Tetragonal CuGa2PTe2 from first principles

This crystal was derived from CuIn2PTe2 (I-4m2; itself a constructed crystal) by replacing In by Ga.

HSE06: hybrid DFT (our DFT code), gave the structure
r2SCAN: meta-GGA DFT (our DFT code), relaxed for itself
HISS+SOC: hybrid DFT (our DFT code), relaxed for itself

Computing times, on virtual CPUs of a shared AMD EPYC server
Method | k-points | One run
HSE06 (our DFT code) | 6×6×6 | 79 s on 4 CPUs
r2SCAN (our DFT code) | 6×6×6 | 40 s on 1 CPU
revTPSS (VASP) | 6×6×6 | not given
HISS+SOC (our DFT code) | 4×4×4 | 3.8 min on 6 CPUs
One run is the wall time to compute the 6-atom cell from scratch, at fixed geometry with those k-points, plus any analysis of its bands, orbitals and charges, which differs between methods. Semilocal runs correct the energies, forces and stresses of HISS+SOC (our DFT code) for a coarse k-mesh, and a single run's time leaves them out.

The formation energy's elemental references include orthorhombic P. HISS is a doubly range-separated hybrid on PBE, with exact exchange only at middle range.

{"space_group": "I-4m2 (No. 119)", "abc_angstrom": [4.101, 4.101, 17.819], "angles": [90, 90, 90], "sites": [["P", "2c", 0, 0.5, 0.25], ["Cu", "2a", 0, 0, 0], ["Ga", "4e", 0, 0, 0.3225], ["Te", "4f", 0.5, 0, 0.0858]]}

Band gap (eV): HSE06 gives 1.15, r2SCAN gives 0.61, HISS+SOC gives 1.38
Formation energy (eV/atom): HSE06 gives −0.413, r2SCAN gives −0.362
Volume per atom (Å³): HSE06 gives 24.98, r2SCAN gives 24.76, HISS+SOC gives 24.57
Harmonic-mean electron mass (m_e): HISS+SOC gives 0.237
Harmonic-mean hole mass (m_e): r2SCAN gives 0.18, HISS+SOC gives 0.20

In HSE06 the gap is direct. Local-orbital optB88-vdW in the program CP2K disagrees on the band gap, giving 0.00 eV. optPBE-vdW typically makes a semiconductor's gap 1.0 eV too narrow. OptPBE-vdW in the program VASP disagrees on the band gap, giving 0.00 eV.

At 0 K, HSE06 finds no imaginary vibration at the zone centre, though local-orbital optB88-vdW in the program CP2K finds it unstable, with imaginary vibration at the zone centre (down to 35i cm⁻¹).